Relaxed structures from a DFT study of interstitial H near the interface of SiO2 on the polar faces of 4H-SiC

They can include metastable forms and reference structures, such as a clean host or a free molecule. Learned potentials proposed many of the starting structures, and made any amorphous part.

A periodic cell (C91H9O63Si120, charge +1), relaxed in HSE06:
283
Lattice="11.0972 0 0 -0.4268 11.089 0 -0.8096 0.6209 25.9901" pbc="T T T"
C 4.057 4.635 0.514
C 3.167 7.625 0.637
C 7.963 1.046 0.745
C 4.932 1.635 0.664
C 0.969 5.3 0.735
C 6.154 6.863 0.714
C 8.271 9.033 0.71
C 10.85 0.115 0.781
C 1.886 2.381 0.775
C 10.014 3.052 0.805
C 7.032 3.891 0.79
C 9.184 6.068 0.816
C 0.182 8.29 0.816
C 5.305 9.819 0.793
C 2.317 10.561 0.772
Si 3.626 2.899 1.246
Si 2.751 5.852 1.181
Si 5.735 5.13 1.302
Si 4.875 8.087 1.341
Si 7.033 10.328 1.284
Si 1.459 0.662 1.393
Si 6.597 2.177 1.363
Si 0.607 3.579 1.399
Si 8.737 4.321 1.402
Si -0.226 6.585 1.446
Si 7.853 7.322 1.356
Si 1.894 8.819 1.354
Si 9.98 9.5 1.387
Si 4.034 11.044 1.373
Si 9.633 1.366 1.512
C 2.751 5.844 3.133
C 6.595 2.152 3.248
C 3.621 2.899 3.172
C 5.728 5.112 3.203
C 7.876 7.32 3.24
C 4.877 8.073 3.225
C 1.906 8.806 3.241
C 7.034 10.314 3.201
C 1.469 0.669 3.272
C 9.603 1.389 3.345
C 0.62 3.61 3.275
C 8.736 4.358 3.273
C -0.221 6.572 3.299
C 9.999 9.522 3.268
C 4.035 11.037 3.251
Si 5.31 3.388 3.848
Si 2.342 4.127 3.826
Si 4.448 6.342 3.826
Si 6.592 8.573 3.838
Si 6.171 0.43 3.867
Si 3.186 1.18 3.862
Si 0.212 1.896 3.928
Si 8.299 2.634 3.896
Si 10.446 4.845 3.897
Si 7.438 5.596 3.857
Si 1.498 7.073 3.855
Si 9.582 7.805 3.892
Si 3.607 9.308 3.869
Si 0.619 10.026 3.885
Si 8.726 10.751 3.905
C 5.314 3.382 5.749
C 2.345 4.127 5.739
C 4.455 6.345 5.732
C 6.591 8.567 5.739
C 6.171 0.418 5.76
C 3.186 1.174 5.766
C 0.203 1.898 5.802
C 8.299 2.633 5.777
C 10.444 4.85 5.777
C 7.443 5.597 5.75
C 1.496 7.075 5.752
C 9.586 7.809 5.776
C 3.608 9.306 5.765
C 0.623 10.03 5.78
C 8.725 10.755 5.786
Si 1.483 0.669 6.403
Si 9.581 1.396 6.386
Si 6.587 2.139 6.377
Si 3.614 2.894 6.386
Si 0.642 3.63 6.38
Si 8.729 4.363 6.372
Si 5.731 5.113 6.359
Si 2.765 5.846 6.381
Si -0.214 6.58 6.369
Si 7.865 7.33 6.361
Si 4.886 8.068 6.369
Si 1.909 8.799 6.388
Si 10.012 9.533 6.399
Si 7.016 10.278 6.395
Si 4.038 11.027 6.389
C 5.729 5.115 8.245
C -0.21 6.585 8.248
C 7.864 7.336 8.239
C 1.482 0.673 8.297
C 9.58 1.393 8.262
C 6.584 2.129 8.262
C 3.616 2.889 8.289
C 0.648 3.631 8.261
C 8.733 4.361 8.253
C 2.762 5.845 8.282
C 4.889 8.068 8.267
C 1.909 8.8 8.283
C 10.014 9.539 8.288
C 7.016 10.283 8.29
C 4.037 11.024 8.29
Si 10.042 3.109 8.845
Si 6.994 3.861 8.832
Si 9.165 6.119 8.821
Si 7.877 0.921 8.912
Si 4.886 1.655 8.934
Si 1.912 2.404 8.92
Si 4.037 4.612 8.912
Si 1.055 5.35 8.905
Si 6.167 6.835 8.884
Si 3.191 7.569 8.911
Si 0.2 8.304 8.898
Si 8.299 9.049 8.9
Si 5.311 9.787 8.917
Si 2.334 10.526 8.912
Si -0.66 11.27 8.908
C 10.055 3.096 10.709
C 6.985 3.851 10.685
C 9.164 6.125 10.671
C 7.882 0.926 10.826
C 1.911 2.413 10.834
C 4.041 4.614 10.824
C 1.054 5.346 10.817
C 6.168 6.835 10.785
C 3.195 7.571 10.82
C 0.197 8.298 10.792
C 8.299 9.049 10.798
C 5.313 9.787 10.828
C 2.33 10.528 10.808
C -0.66 11.279 10.81
C 4.883 1.654 10.87
Si 8.734 4.358 11.086
Si 1.48 0.68 11.405
Si 9.589 1.43 11.447
Si 6.611 2.169 11.444
Si 0.603 3.628 11.445
Si 5.776 5.098 11.382
Si 2.765 5.847 11.444
Si -0.257 6.564 11.39
Si 7.885 7.302 11.383
Si 1.899 8.799 11.411
Si 10.016 9.543 11.391
Si 7.025 10.282 11.433
Si 3.606 2.908 11.482
Si 4.903 8.063 11.457
Si 4.026 11 11.465
C 8.74 4.341 12.812
C 1.49 0.683 13.294
C 5.82 5.087 13.266
C -0.285 6.533 13.293
C 7.902 7.272 13.281
C 1.88 8.797 13.292
C 10.02 9.56 13.265
C 7.025 10.28 13.326
C 9.586 1.453 13.432
C 6.625 2.18 13.384
C 0.564 3.631 13.402
C 2.784 5.862 13.352
C 4.919 8.059 13.404
C 4.023 10.981 13.41
C 3.586 2.93 13.467
Si 10.192 4.798 13.839
Si 7.642 5.441 13.788
Si 9.596 7.813 13.845
Si 3.183 1.162 13.893
Si 8.361 2.887 13.871
Si 4.553 6.301 13.912
Si 1.418 7.07 13.887
Si 0.619 10.037 13.871
Si 8.732 10.774 13.93
Si 6.184 0.429 13.95
Si 0.22 1.889 13.975
Si 5.36 3.425 13.952
Si 2.239 4.209 14.032
Si 6.665 8.525 13.957
Si 3.556 9.206 14.032
C 8.722 4.409 15.131
H 1.259 7.147 15.333
O 4.777 6.169 15.542
O 9.541 7.944 15.476
O 0.677 10.214 15.528
O 6.044 0.424 15.573
O 0.437 1.68 15.65
O 5.488 3.627 15.589
O 6.987 8.565 15.588
O 8.739 10.507 15.562
O 2.952 1.049 15.667
O 1.977 4.477 15.65
O 3.316 8.963 15.657
Si 8.483 8.994 16.126
H 8.705 4.453 16.216
Si 1.408 0.521 16.265
H 3.663 1.256 16.356
Si 5.167 4.925 16.507
Si 6.171 0.718 17.137
H 10.314 1.878 17.05
Si 2.375 5.14 17.084
O 2.408 6.753 17.075
Si 3.054 8.241 17.105
O 7.332 1.784 17.397
O 3.855 4.571 17.385
O 4.728 1.439 17.575
O 6.248 5.288 17.642
O 8.726 8.934 17.696
O 4.504 8.153 17.792
O 1.196 11.492 17.84
O 9.93 1.528 17.86
O 5.962 10.402 17.896
O 2.066 9.11 18.053
O 1.485 4.587 18.312
Si 8.555 2.149 18.398
O 8.693 3.765 18.509
O 8.903 6.464 18.723
Si 5.526 9.033 18.664
Si 8.361 7.976 18.943
O 6.751 8.065 19.046
Si 1.447 10.294 18.963
Si 4.491 2.191 19.051
O 2.948 2.591 19.239
Si 5.848 4.992 19.224
O 5.469 3.42 19.291
Si 8.662 5.054 19.496
Si 1.855 3.714 19.641
O 0.031 9.999 19.649
H 4.779 5.85 19.723
O 8.186 1.43 19.788
O 4.795 9.478 20.017
O 4.978 1.078 20.091
O 7.176 5.17 20.127
O 0.5 3.009 20.167
O 2.476 10.659 20.17
O 9.018 8.584 20.269
Si 4.039 10.745 20.646
O 9.755 4.84 20.653
Si 10.068 9.668 20.832
O 2.429 4.641 20.86
Si 8.675 1.153 21.298
Si -0.526 3.594 21.295
O 9.238 10.96 21.329
O 9.543 2.448 21.739
O 1.056 6.684 21.755
O -0.238 8.992 22.065
O 7.34 0.951 22.206
Si 1.659 5.236 22.172
O 4.499 10.759 22.187
O 0.418 4.205 22.475
Si 0.203 7.617 22.768
Si 5.621 11.547 23.073
O 9.981 6.777 23.222
O 2.54 5.488 23.5
O 5.231 1.579 23.862
O 1.159 7.911 24.042
O 8.836 4.458 24.128
O 4.115 3.7 24.243
O 9.761 2.034 24.339
O 5.072 5.996 24.325
O 3.938 8.191 24.285
O 6.68 8.242 24.305
O 2.376 10.116 24.347
O 6.154 10.633 24.275
O 2.63 1.58 24.383
O 8.703 10.387 24.356
O -0.003 11.248 24.354
Si 9.594 5.872 24.497
Si 3.679 5.174 24.618
Si 4.077 2.207 24.774
Si 5.317 7.515 24.838
Si 2.443 8.564 24.779
Si 7.31 9.675 24.846
Si 1.498 11.322 24.922
Si 9.631 11.631 24.91
Si 8.8 3.121 25.073
O -0.094 5.667 25.314
O 7.454 2.137 25.359
O 8.558 6.761 25.375
H 0.995 3.011 25.671
H 6.254 4.499 25.686
H -0.648 8.866 25.712
H 4.466 10.451 25.69

A periodic cell (C91H9O63Si120, net moment 1 μB), relaxed in HSE06:
283
Lattice="11.0972 0 0 -0.4268 11.089 0 -0.8096 0.6209 25.9901" pbc="T T T"
C 4.055 4.636 0.523
C 3.164 7.626 0.646
C 4.93 1.637 0.67
C 0.966 5.302 0.743
C 6.151 6.865 0.722
C 8.268 9.035 0.719
C 10.847 0.116 0.789
C 7.961 1.049 0.752
C 1.883 2.383 0.782
C 10.011 3.054 0.812
C 7.029 3.893 0.797
C 9.181 6.07 0.823
C 0.178 8.292 0.823
C 5.302 9.82 0.8
C 2.314 10.563 0.78
Si 2.748 5.854 1.193
Si 3.623 2.9 1.257
Si 5.732 5.131 1.314
Si 7.03 10.329 1.294
Si 1.456 0.664 1.404
Si 6.594 2.178 1.372
Si 0.604 3.581 1.409
Si 8.733 4.323 1.411
Si 7.85 7.324 1.367
Si 4.872 8.089 1.352
Si 1.891 8.821 1.364
Si 9.977 9.502 1.398
Si 4.031 11.045 1.383
Si 9.629 1.367 1.521
Si -0.23 6.587 1.456
C 2.747 5.845 3.14
C 3.618 2.9 3.179
C 5.724 5.114 3.21
C 7.872 7.322 3.247
C 4.874 8.075 3.232
C 1.902 8.807 3.248
C 7.031 10.315 3.208
C 1.466 0.67 3.278
C 6.592 2.153 3.254
C 0.616 3.611 3.281
C 8.732 4.36 3.279
C -0.225 6.574 3.305
C 9.996 9.523 3.275
C 4.032 11.038 3.258
C 9.6 1.39 3.351
Si 2.339 4.128 3.838
Si 4.445 6.343 3.839
Si 6.168 0.431 3.878
Si 3.182 1.181 3.874
Si 0.208 1.897 3.938
Si 8.296 2.636 3.906
Si 5.306 3.389 3.859
Si 10.442 4.846 3.907
Si 7.434 5.597 3.869
Si 1.494 7.074 3.866
Si 9.578 7.806 3.904
Si 6.588 8.574 3.85
Si 3.603 9.309 3.881
Si 0.615 10.028 3.897
Si 8.723 10.752 3.916
C 2.342 4.127 5.745
C 4.45 6.346 5.739
C 6.587 8.568 5.746
C 6.167 0.419 5.765
C 3.182 1.175 5.771
C 0.199 1.899 5.808
C 8.297 2.635 5.781
C 5.31 3.383 5.754
C 10.44 4.852 5.781
C 7.439 5.598 5.757
C 1.491 7.075 5.758
C 9.582 7.81 5.783
C 3.605 9.306 5.771
C 0.619 10.031 5.787
C 8.721 10.756 5.793
Si 1.48 0.67 6.418
Si 9.577 1.397 6.399
Si 6.585 2.14 6.386
Si 3.611 2.895 6.4
Si 0.638 3.631 6.391
Si 8.725 4.364 6.384
Si 5.726 5.113 6.372
Si 2.76 5.846 6.395
Si -0.218 6.581 6.382
Si 7.861 7.33 6.374
Si 4.881 8.069 6.383
Si 1.905 8.799 6.4
Si 10.008 9.534 6.413
Si 7.012 10.28 6.409
Si 4.034 11.028 6.404
C 7.858 7.337 8.247
C 1.478 0.673 8.303
C 9.576 1.394 8.268
C 6.583 2.131 8.26
C 3.612 2.888 8.294
C 0.642 3.632 8.264
C 8.729 4.362 8.258
C 5.723 5.115 8.252
C 2.757 5.844 8.289
C -0.214 6.586 8.255
C 4.883 8.068 8.274
C 1.905 8.8 8.286
C 10.009 9.539 8.294
C 7.011 10.284 8.297
C 4.033 11.025 8.296
Si 6.989 3.861 8.842
Si 9.16 6.12 8.833
Si 7.873 0.922 8.924
Si 4.888 1.656 8.947
Si 1.907 2.406 8.935
Si 10.039 3.109 8.857
Si 4.031 4.609 8.933
Si 1.05 5.349 8.919
Si 6.16 6.835 8.898
Si 3.186 7.569 8.925
Si 0.197 8.305 8.911
Si 8.293 9.05 8.913
Si 5.305 9.789 8.937
Si 2.33 10.525 8.928
Si -0.663 11.271 8.924
C 10.047 3.097 10.717
C 6.981 3.853 10.691
C 9.159 6.125 10.679
C 7.879 0.925 10.833
C 1.893 2.42 10.832
C 4.031 4.598 10.832
C 1.047 5.346 10.826
C 6.16 6.833 10.792
C 3.189 7.568 10.829
C 0.191 8.298 10.801
C 8.292 9.049 10.806
C 5.299 9.793 10.835
C 2.321 10.518 10.81
C -0.662 11.279 10.813
C 4.9 1.657 10.858
Si 8.728 4.358 11.096
Si 1.5 0.688 11.43
Si 6.605 2.168 11.448
Si 5.76 5.091 11.39
Si -0.261 6.564 11.401
Si 7.876 7.302 11.391
Si 1.896 8.801 11.423
Si 10.013 9.549 11.399
Si 7.011 10.283 11.44
Si 9.588 1.425 11.455
Si 3.591 2.855 11.524
Si 0.6 3.625 11.457
Si 2.764 5.838 11.454
Si 4.895 8.069 11.465
Si 3.994 11.033 11.501
C 8.734 4.341 12.82
C 1.437 0.671 13.303
C 5.817 5.086 13.273
C -0.291 6.532 13.303
C 7.895 7.271 13.288
C 1.876 8.8 13.304
C 10.011 9.555 13.273
C 7.021 10.278 13.333
C 9.572 1.456 13.438
C 6.612 2.178 13.389
C 0.558 3.629 13.417
C 2.775 5.867 13.36
C 4.915 8.051 13.41
C 4.042 10.95 13.43
C 3.583 2.971 13.493
Si 3.177 1.167 13.7
Si 10.187 4.794 13.848
Si 7.634 5.44 13.792
Si 9.589 7.811 13.847
Si 8.347 2.884 13.874
Si 4.546 6.296 13.915
Si 1.415 7.074 13.894
Si 0.607 10.039 13.886
Si 8.727 10.774 13.93
Si 6.175 0.422 13.963
Si 0.206 1.881 13.993
Si 5.347 3.428 13.963
Si 2.24 4.212 14.046
Si 6.656 8.526 13.96
Si 3.56 9.208 14.042
C 8.712 4.409 15.136
H 1.256 7.144 15.343
O 9.533 7.941 15.481
O 0.673 10.205 15.544
O 6.062 0.441 15.591
O 2.937 1.046 15.642
O 5.514 3.626 15.604
O 4.771 6.164 15.55
O 6.981 8.565 15.596
O 8.733 10.51 15.566
O 0.417 1.67 15.669
O 1.956 4.49 15.667
O 3.314 8.95 15.669
Si 8.478 8.997 16.124
Si 1.441 0.527 16.247
H 8.694 4.452 16.221
H 3.642 1.264 16.299
Si 5.168 4.92 16.511
Si 6.189 0.734 17.149
H 10.335 1.812 17.061
Si 2.378 5.139 17.093
O 2.418 6.752 17.105
Si 3.058 8.242 17.116
O 7.363 1.793 17.401
O 3.857 4.562 17.392
O 4.768 1.454 17.626
O 6.244 5.294 17.653
O 8.727 8.941 17.697
O 4.51 8.168 17.808
O 1.204 11.494 17.837
O 9.957 1.536 17.904
O 5.987 10.416 17.911
O 2.071 9.105 18.073
O 1.494 4.592 18.334
Si 8.574 2.159 18.408
O 8.702 3.776 18.525
O 8.914 6.476 18.734
Si 5.536 9.049 18.668
Si 8.366 7.988 18.944
Si 1.456 10.309 18.958
Si 4.509 2.203 19.081
O 6.756 8.074 19.059
Si 5.849 5.011 19.234
O 2.961 2.596 19.269
O 5.472 3.442 19.336
Si 8.666 5.068 19.505
Si 1.865 3.717 19.656
H 4.785 5.875 19.734
O 0.044 10.015 19.664
O 8.186 1.451 19.803
O 4.811 9.499 20.026
O 4.982 1.105 20.149
O 7.181 5.195 20.135
O 0.508 3.017 20.189
O 2.486 10.67 20.172
O 9.025 8.598 20.271
O 9.755 4.849 20.668
Si 4.043 10.756 20.658
Si 10.074 9.681 20.834
O 2.432 4.647 20.881
Si 8.676 1.163 21.307
Si -0.525 3.603 21.307
O 9.242 10.971 21.338
O 9.545 2.457 21.756
O 1.055 6.691 21.767
O -0.243 9 22.075
O 7.344 0.954 22.219
Si 1.657 5.243 22.185
O 4.501 10.748 22.205
O 0.415 4.216 22.492
Si 0.198 7.625 22.775
Si 5.62 11.548 23.08
O 9.976 6.783 23.23
O 2.536 5.497 23.516
O 5.229 1.583 23.866
O 8.834 4.46 24.135
O 1.152 7.917 24.052
O 4.108 3.703 24.25
O 9.759 2.036 24.349
O 5.069 5.998 24.333
O 3.933 8.191 24.293
O 6.673 8.248 24.312
O 6.153 10.642 24.288
O 2.628 1.581 24.39
O 2.373 10.118 24.356
O 8.701 10.388 24.364
O -0.005 11.251 24.361
Si 9.591 5.876 24.505
Si 3.675 5.177 24.63
Si 4.075 2.209 24.781
Si 5.313 7.518 24.848
Si 2.438 8.566 24.789
Si 7.307 9.678 24.857
Si 1.495 11.324 24.931
Si 9.629 11.633 24.92
Si 8.798 3.123 25.082
O -0.097 5.672 25.321
O 7.45 2.141 25.366
O 8.552 6.763 25.38
H 0.992 3.013 25.678
H 6.25 4.501 25.693
H -0.651 8.868 25.719
H 4.463 10.452 25.698

A periodic cell (C91H9O63Si120, net moment 1 μB), relaxed in HSE06:
283
Lattice="11.0972 0 0 -0.4268 11.089 0 -0.8096 0.6209 25.9901" pbc="T T T"
C 4.051 4.632 0.518
C 3.159 7.623 0.642
C 7.956 1.046 0.748
C 4.927 1.632 0.663
C 0.962 5.298 0.739
C 6.146 6.861 0.718
C 8.264 9.031 0.715
C 10.843 0.112 0.784
C 1.879 2.379 0.778
C 10.007 3.05 0.808
C 7.024 3.889 0.794
C 9.176 6.066 0.82
C 0.174 8.288 0.821
C 5.298 9.816 0.796
C 2.31 10.559 0.777
Si 3.62 2.896 1.249
Si 2.743 5.85 1.186
Si 5.728 5.127 1.308
Si 4.867 8.084 1.346
Si 7.026 10.326 1.287
Si 1.452 0.66 1.398
Si 6.589 2.174 1.367
Si 0.6 3.577 1.403
Si 8.729 4.318 1.406
Si 7.845 7.321 1.361
Si 1.887 8.817 1.359
Si 9.973 9.498 1.391
Si 4.027 11.041 1.376
Si 9.626 1.363 1.515
Si -0.234 6.583 1.451
C 2.743 5.84 3.136
C 3.614 2.896 3.174
C 5.72 5.109 3.207
C 7.868 7.317 3.243
C 4.87 8.07 3.228
C 1.898 8.803 3.245
C 7.027 10.311 3.203
C 1.462 0.665 3.275
C 9.595 1.385 3.348
C 6.587 2.149 3.25
C 0.612 3.606 3.278
C 8.728 4.355 3.276
C -0.229 6.569 3.302
C 9.991 9.519 3.271
C 4.028 11.034 3.254
Si 2.335 4.123 3.832
Si 4.44 6.339 3.833
Si 6.584 8.569 3.844
Si 6.164 0.426 3.872
Si 3.178 1.177 3.867
Si 0.204 1.893 3.933
Si 8.291 2.631 3.901
Si 5.302 3.385 3.853
Si 10.438 4.841 3.903
Si 7.43 5.593 3.863
Si 1.49 7.069 3.861
Si 9.574 7.801 3.898
Si 3.599 9.305 3.876
Si 0.611 10.023 3.891
Si 8.718 10.748 3.91
C 2.337 4.123 5.741
C 4.446 6.341 5.735
C 6.583 8.563 5.742
C 6.163 0.414 5.762
C 3.178 1.17 5.768
C 0.195 1.894 5.804
C 8.29 2.629 5.779
C 5.306 3.378 5.752
C 10.436 4.846 5.779
C 7.435 5.593 5.753
C 1.487 7.07 5.755
C 9.578 7.804 5.778
C 3.601 9.301 5.768
C 0.614 10.026 5.783
C 8.717 10.751 5.788
Si 1.476 0.665 6.411
Si 9.572 1.392 6.393
Si 6.578 2.135 6.384
Si 3.607 2.89 6.394
Si 0.634 3.626 6.388
Si 8.72 4.359 6.379
Si 5.722 5.109 6.366
Si 2.756 5.841 6.389
Si -0.222 6.576 6.377
Si 7.857 7.325 6.368
Si 4.878 8.064 6.377
Si 1.901 8.795 6.396
Si 10.003 9.528 6.406
Si 7.008 10.275 6.403
Si 4.03 11.024 6.397
C 5.72 5.11 8.248
C 7.855 7.331 8.242
C 1.474 0.668 8.298
C 9.57 1.389 8.262
C 6.574 2.124 8.265
C 3.608 2.883 8.291
C 0.64 3.626 8.263
C 8.725 4.356 8.255
C 2.753 5.84 8.285
C -0.218 6.58 8.251
C 4.88 8.062 8.271
C 1.901 8.795 8.285
C 10.005 9.533 8.288
C 7.007 10.278 8.292
C 4.029 11.019 8.293
Si 6.985 3.856 8.84
Si 9.156 6.114 8.829
Si 7.868 0.916 8.921
Si 4.876 1.649 8.946
Si 1.904 2.399 8.93
Si 10.034 3.104 8.853
Si 4.028 4.606 8.923
Si 1.047 5.344 8.916
Si 6.158 6.83 8.893
Si 3.183 7.563 8.921
Si 0.192 8.299 8.905
Si 8.29 9.044 8.908
Si 5.302 9.782 8.928
Si 2.326 10.521 8.921
Si -0.67 11.264 8.912
C 10.047 3.091 10.711
C 6.976 3.845 10.688
C 9.156 6.119 10.675
C 7.872 0.92 10.828
C 1.902 2.408 10.833
C 4.032 4.606 10.827
C 1.046 5.34 10.823
C 6.159 6.828 10.788
C 3.188 7.564 10.825
C 0.187 8.292 10.792
C 8.288 9.043 10.8
C 5.302 9.781 10.831
C 2.322 10.522 10.808
C -0.674 11.272 10.801
C 4.874 1.647 10.873
Si 8.726 4.352 11.093
Si 1.466 0.673 11.41
Si 5.765 5.09 11.391
Si -0.264 6.558 11.399
Si 7.876 7.297 11.391
Si 1.89 8.795 11.42
Si 10.007 9.54 11.396
Si 7.013 10.278 11.444
Si 9.581 1.424 11.456
Si 6.6 2.162 11.453
Si 3.595 2.899 11.504
Si 0.597 3.619 11.46
Si 2.759 5.84 11.459
Si 4.895 8.057 11.47
Si 4.016 10.995 11.488
C 8.733 4.335 12.816
C 1.469 0.674 13.266
C 5.812 5.078 13.269
C -0.291 6.527 13.298
C 7.894 7.266 13.285
C 1.869 8.79 13.291
C 10.009 9.554 13.262
C 7.013 10.278 13.332
C 9.576 1.45 13.428
C 6.616 2.175 13.382
C 0.558 3.622 13.411
C 2.779 5.855 13.363
C 4.914 8.05 13.411
C 4.013 10.975 13.413
C 3.577 2.918 13.464
Si 10.187 4.788 13.845
Si 7.633 5.432 13.792
Si 9.59 7.81 13.845
Si 8.35 2.879 13.874
Si 4.551 6.292 13.929
Si 1.414 7.066 13.897
Si 0.611 10.041 13.879
Si 8.724 10.773 13.927
Si 6.165 0.429 13.972
Si 3.153 1.145 13.964
Si 0.217 1.869 13.993
Si 5.345 3.412 13.96
Si 2.241 4.191 14.044
Si 6.659 8.524 13.964
Si 3.545 9.205 14.035
C 8.714 4.403 15.132
H 1.251 7.135 15.345
O 9.536 7.941 15.474
O 0.664 10.206 15.523
O 6.067 0.459 15.59
O 2.936 1.033 15.595
O 5.517 3.624 15.588
O 4.795 6.15 15.557
O 6.991 8.564 15.594
O 3.294 8.905 15.645
O 8.736 10.513 15.557
O 0.413 1.648 15.653
O 1.986 4.471 15.66
Si 8.489 9.004 16.124
Si 1.513 0.534 16.216
H 8.697 4.443 16.217
Si 5.182 4.9 16.524
Si 6.253 0.785 17.148
H 10.427 1.787 17.108
Si 2.397 5.119 17.095
O 2.451 6.729 17.087
Si 3.049 8.239 17.12
O 7.518 1.772 17.298
H 3.608 10.692 17.298
O 3.874 4.549 17.404
O 4.964 1.586 17.74
O 6.26 5.258 17.666
O 8.762 8.957 17.689
O 4.509 8.217 17.801
O 1.207 11.467 17.815
O 6.079 10.443 17.882
O 10.065 1.593 17.981
O 1.999 9.031 18.074
O 1.5 4.581 18.328
Si 8.635 2.175 18.391
O 8.707 3.798 18.518
Si 5.57 9.093 18.632
O 8.951 6.497 18.71
Si 8.383 8.001 18.929
Si 1.456 10.294 18.935
O 6.771 8.081 19.008
Si 4.557 2.259 19.16
O 2.985 2.606 19.278
Si 5.87 5.072 19.269
O 5.445 3.537 19.507
Si 8.693 5.093 19.49
Si 1.879 3.711 19.656
H 4.834 6 19.712
O 0.051 10.029 19.674
O 8.178 1.475 19.777
O 4.88 9.561 20
O 7.221 5.264 20.139
O 2.51 10.633 20.139
O 0.526 3.011 20.2
O 4.951 1.159 20.261
O 9.02 8.611 20.267
O 9.785 4.863 20.65
Si 4.053 10.765 20.659
Si 10.071 9.696 20.828
O 2.429 4.663 20.877
Si 8.665 1.177 21.283
Si -0.519 3.607 21.298
O 9.233 10.986 21.325
O 9.533 2.472 21.741
O 1.05 6.702 21.77
O -0.261 9.01 22.08
O 7.335 0.951 22.201
Si 1.652 5.251 22.179
O 4.502 10.699 22.215
O 0.411 4.223 22.494
Si 0.187 7.634 22.771
Si 5.614 11.535 23.063
O 9.968 6.786 23.228
O 2.532 5.501 23.514
O 5.218 1.571 23.85
O 8.827 4.459 24.134
O 1.137 7.923 24.055
O 4.108 3.7 24.247
O 9.751 2.031 24.344
O 5.069 5.994 24.332
O 3.925 8.183 24.292
O 6.666 8.248 24.309
O 6.16 10.651 24.287
O 2.621 1.581 24.389
O 2.374 10.117 24.357
O 8.703 10.379 24.364
O -0.008 11.249 24.358
Si 9.586 5.874 24.498
Si 3.672 5.175 24.621
Si 4.073 2.204 24.769
Si 5.308 7.515 24.842
Si 2.43 8.563 24.784
Si 7.304 9.677 24.85
Si 1.492 11.322 24.926
Si 9.625 11.629 24.913
Si 8.791 3.12 25.075
O -0.104 5.667 25.318
O 7.441 2.142 25.363
O 8.548 6.761 25.378
H 0.988 3.008 25.674
H 6.245 4.497 25.691
H -0.654 8.863 25.717
H 4.459 10.448 25.693
